Relaxed structures from a DFT study of an O vacancy in amorphous Ga-Zn oxide (Ga:Zn = 1:1)

They can include metastable forms and reference structures, such as a clean host or a free molecule. Learned potentials proposed many of the starting structures, and made any amorphous part.

A periodic cell (Ga36O89Zn36), relaxed in r2SCAN:
161
Lattice="12.5286 0 0 0 12.5286 0 0 0 12.5286" pbc="T T T"
O 8.786 10.036 0.042
Zn 9.113 4.476 0.084
O 2.341 2.57 0.272
Ga 2.794 7.389 0.342
O 1.585 8.864 0.302
O 4.368 0.548 0.526
O 7.375 1.083 0.492
Ga 11.797 3.011 0.567
O 3.361 5.453 0.555
O 4.282 8.582 0.627
O 9.964 2.859 0.715
O 12.494 4.761 1.045
O 12.06 10.485 1.038
O 5.63 3.884 1.058
O 11.41 7.631 1.079
Ga 6.916 6.47 1.434
Ga 0.3 8.799 1.62
Ga 7.871 9.769 1.622
Zn 9.05 1.431 1.681
O 8.431 5.369 1.748
O 7.965 7.923 1.703
Zn 6.265 2.266 1.778
O 12.387 1.907 1.906
Zn 11.955 12.264 1.942
Zn 9.744 7.17 2.02
Ga 4.303 4.72 2.113
O 1.809 7.023 2.093
Ga 4.369 9.665 2.094
O 6.127 10.272 2.137
O 10.008 12.404 2.107
Zn 1.758 2.297 2.311
Ga 1.19 5.314 2.397
O 3.238 11.032 2.432
Zn 4.169 0.176 2.503
O 5.449 6.3 2.533
O 2.559 4.14 2.718
O 5.995 0.723 2.961
O 7.938 2.568 2.998
O 8.617 10.188 3.246
Ga 8.563 4.3 3.337
O 3.08 1.458 3.401
O 0.687 9.114 3.415
Zn 11.24 2.639 3.485
O 0.521 12.211 3.516
O 5.113 3.778 3.645
O 10.338 4.282 3.65
O 4.009 8.686 3.71
Zn 6.547 11.254 3.74
O 10.326 7.498 3.822
Zn 1.82 10.861 3.76
Ga 9.632 11.758 3.811
Ga 5.416 7.506 3.935
Zn 2.113 7.827 3.936
O 0.476 5.385 4.12
Ga 7.032 1.495 4.37
Zn 8.765 8.573 4.443
O 10.601 0.977 4.537
O 0.392 2.484 4.55
Ga 3.947 2.574 4.531
Zn 11.582 8.949 4.49
Zn 11.13 5.863 4.638
O 6.832 8.345 4.628
O 7.981 12.377 4.631
O 7.642 5.234 4.652
Ga 12.455 0.714 4.872
O 10.657 10.599 4.856
Ga 5.866 4.836 4.961
Ga 1.19 4.016 5.173
O 4.745 6.307 5.17
O 5.329 1.673 5.446
O 5.551 11.193 5.417
Zn 4.204 9.821 5.518
O 2.941 3.672 5.568
O 2.415 10.507 5.577
O 7.831 2.392 5.857
O 2.227 7.53 5.866
Zn 9.555 1.58 6.144
O 11.936 7.925 6.158
Zn 4.616 0.04 6.389
Zn 8.568 5.831 6.385
O 8.963 7.858 6.392
O 10.482 5.444 6.459
Zn 7.462 11.7 6.475
O 5.623 4.072 6.578
Ga 3.79 6.956 6.644
Zn 6.862 8.182 6.56
Zn 10.837 11.217 6.635
O 0.026 12.466 6.551
O 2.823 0.443 6.868
Ga 6.352 2.391 7.008
O 0.824 4.345 6.96
O 4.736 8.525 6.963
Ga 1.653 11.445 6.997
Ga 0.993 8.277 7.059
O 9.314 12.374 7.149
O 10.896 2.522 7.168
Ga 11.535 4.223 7.328
O 6.911 6.373 7.42
Ga 10.531 7.962 7.35
Zn 2.831 4.022 7.489
O 0.523 10.025 7.535
O 7.163 9.951 7.461
O 6.378 0.557 7.593
Zn 11.966 1.201 7.977
O 3.82 5.691 7.982
O 10.332 9.817 7.998
Ga 5.666 5.1 8.153
O 3.75 2.558 8.393
Zn 5.39 9.446 8.534
Ga 2.539 1.131 8.601
Ga 8.596 9.872 8.618
O 1.381 7.638 8.713
O 6.356 3.239 8.782
O 4.825 11.275 8.87
O 1.881 11.819 8.942
Zn 9.454 0.283 9.049
O 10.971 7.315 9.024
O 0.906 1.947 9.064
O 8.896 5.294 9.058
Zn 12.017 10.616 9.084
O 11.699 4.471 9.189
Ga 6.391 12.206 9.235
Zn 7.689 6.818 9.26
O 11.394 12.449 9.417
Zn 8.22 3.578 9.46
O 8.04 11.399 9.637
Ga 4.925 2.326 9.817
Ga 10.494 5.735 9.81
Zn 2.105 6.298 9.846
O 8.303 8.527 9.827
O 9.056 1.917 9.867
O 6.011 5.781 9.871
Ga 0.469 3.497 10.031
Zn 12.517 8.083 10.057
Ga 3.295 11.324 10.057
O 3.473 0.875 10.344
O 5.6 8.76 10.343
O 2.011 4.4 10.373
O 6.142 1.008 10.538
Zn 0.051 0.707 10.725
Ga 5.176 7.08 10.904
O 12.014 9.811 10.854
O 4.605 3.611 11.097
O 3.374 7.123 11.068
Zn 7.458 9.752 11.13
O 0.563 6.664 11.243
Zn 8.127 1.806 11.45
O 12.231 2.545 11.396
O 7.696 3.787 11.475
Zn 4.377 9.84 11.599
O 10.381 5.622 11.664
Ga 6.058 4.483 11.837
O 6.056 10.907 11.828
Ga 2.971 4.066 11.925
Zn 1.025 10.523 12.036
O 1.277 12.436 11.988
Ga 2.821 0.938 12.114
Ga 5.963 0.104 12.27
O 6.229 6.303 12.284
Zn 10.648 9.954 12.322
Ga 11.925 6.217 12.507

A periodic cell (Ga36O89Zn36), relaxed in HSE06:
161
Lattice="12.5286 0 0 0 12.5286 0 0 0 12.5286" pbc="T T T"
O 8.79 10.043 0.049
Zn 9.113 4.468 0.084
O 2.355 2.558 0.259
O 1.581 8.845 0.309
Ga 2.813 7.391 0.371
O 4.363 0.533 0.517
O 7.364 1.072 0.484
Ga 11.799 3.016 0.574
O 3.364 5.446 0.558
O 4.279 8.591 0.646
O 9.971 2.858 0.72
O 12.501 4.765 1.048
O 12.062 10.482 1.033
O 5.616 3.867 1.059
O 11.419 7.621 1.093
Ga 6.919 6.474 1.424
Ga 0.295 8.804 1.617
Ga 7.874 9.767 1.623
Zn 9.043 1.423 1.663
O 8.421 5.366 1.744
O 7.971 7.923 1.678
Zn 6.273 2.256 1.778
O 12.395 1.921 1.91
Zn 9.744 7.175 2.026
Zn 11.953 12.258 1.952
Ga 4.307 4.723 2.11
O 1.835 7.011 2.108
Ga 4.38 9.669 2.107
O 6.135 10.27 2.136
O 10.011 12.408 2.117
Zn 1.776 2.305 2.284
Ga 1.197 5.313 2.402
O 3.251 11.029 2.449
Zn 4.164 0.183 2.496
O 5.459 6.301 2.527
O 2.566 4.141 2.705
O 5.992 0.721 2.969
O 7.935 2.563 2.996
O 8.616 10.189 3.241
Ga 8.558 4.294 3.327
O 3.082 1.467 3.393
O 0.688 9.109 3.407
Zn 11.25 2.638 3.494
O 0.512 12.204 3.525
O 5.111 3.79 3.645
O 10.329 4.273 3.631
O 4.026 8.685 3.713
Zn 6.548 11.264 3.736
O 10.328 7.496 3.826
Zn 1.822 10.865 3.765
Ga 9.627 11.757 3.812
Ga 5.425 7.501 3.931
Zn 2.124 7.838 3.938
O 0.474 5.36 4.115
Ga 7.033 1.492 4.37
Zn 8.774 8.581 4.448
O 10.599 0.97 4.542
Ga 3.948 2.583 4.517
Zn 11.592 8.943 4.496
O 0.379 2.472 4.577
O 7.644 5.219 4.647
Zn 11.124 5.844 4.625
O 6.844 8.326 4.621
O 7.982 12.377 4.628
Ga 12.447 0.705 4.876
O 10.642 10.589 4.853
Ga 5.871 4.836 4.961
Ga 1.183 4.002 5.179
O 4.756 6.309 5.166
O 5.328 1.686 5.438
O 5.546 11.201 5.412
Zn 4.207 9.822 5.521
O 2.936 3.67 5.555
O 2.424 10.522 5.582
O 7.827 2.378 5.857
O 2.234 7.545 5.874
Zn 9.558 1.58 6.151
O 11.941 7.943 6.176
Zn 4.61 0.057 6.373
O 10.486 5.422 6.445
Zn 8.578 5.839 6.374
O 8.974 7.863 6.398
Zn 7.448 11.709 6.476
O 5.636 4.075 6.576
Ga 3.799 6.961 6.635
Zn 6.867 8.181 6.553
Zn 10.816 11.222 6.625
O 0.02 12.456 6.552
O 2.819 0.445 6.877
Ga 6.351 2.393 7.002
O 0.821 4.331 6.959
O 4.744 8.524 6.961
Ga 1.653 11.448 6.999
Ga 1 8.278 7.072
O 10.894 2.519 7.183
O 9.303 12.375 7.152
Ga 11.536 4.217 7.332
O 6.925 6.373 7.42
Ga 10.534 7.982 7.356
Zn 2.846 4.029 7.473
O 7.165 9.95 7.457
O 6.362 0.565 7.594
O 0.544 10.024 7.551
Zn 11.981 1.201 7.975
O 3.839 5.692 7.956
O 10.328 9.828 8.002
Ga 5.675 5.11 8.144
O 3.741 2.561 8.399
Zn 5.393 9.445 8.537
Ga 2.537 1.134 8.603
Ga 8.591 9.88 8.612
O 1.373 7.633 8.72
O 6.35 3.24 8.774
O 4.827 11.27 8.878
O 1.882 11.827 8.94
O 10.952 7.317 9.022
Zn 9.455 0.283 9.054
O 0.908 1.95 9.076
O 8.904 5.294 9.08
Zn 12.023 10.636 9.083
O 11.704 4.475 9.189
Ga 6.382 12.211 9.231
Zn 7.696 6.814 9.263
O 11.393 12.46 9.42
Zn 8.213 3.582 9.463
O 8.029 11.404 9.627
Ga 4.924 2.337 9.81
Ga 10.503 5.736 9.818
O 8.293 8.539 9.818
O 9.034 1.913 9.861
O 6.009 5.79 9.861
Zn 2.076 6.316 9.894
Ga 0.468 3.501 10.036
Zn 12.494 8.085 10.046
Ga 3.293 11.33 10.05
O 3.475 0.874 10.338
O 5.593 8.745 10.342
O 2 4.407 10.395
O 6.13 1.008 10.534
Zn 0.054 0.721 10.728
O 12.015 9.818 10.847
Ga 5.17 7.069 10.898
O 4.607 3.615 11.094
O 3.375 7.122 11.095
Zn 7.47 9.765 11.13
O 0.515 6.658 11.225
Zn 8.091 1.808 11.435
O 12.232 2.555 11.404
O 7.685 3.785 11.483
Zn 4.384 9.827 11.598
O 10.38 5.62 11.67
O 6.058 10.907 11.822
Ga 2.976 4.062 11.927
Ga 6.051 4.474 11.853
Zn 1.03 10.509 12.029
O 1.281 12.43 11.981
Ga 2.822 0.926 12.102
Ga 5.953 0.098 12.26
O 6.219 6.292 12.282
Zn 10.651 9.968 12.311
Ga 11.918 6.213 12.517
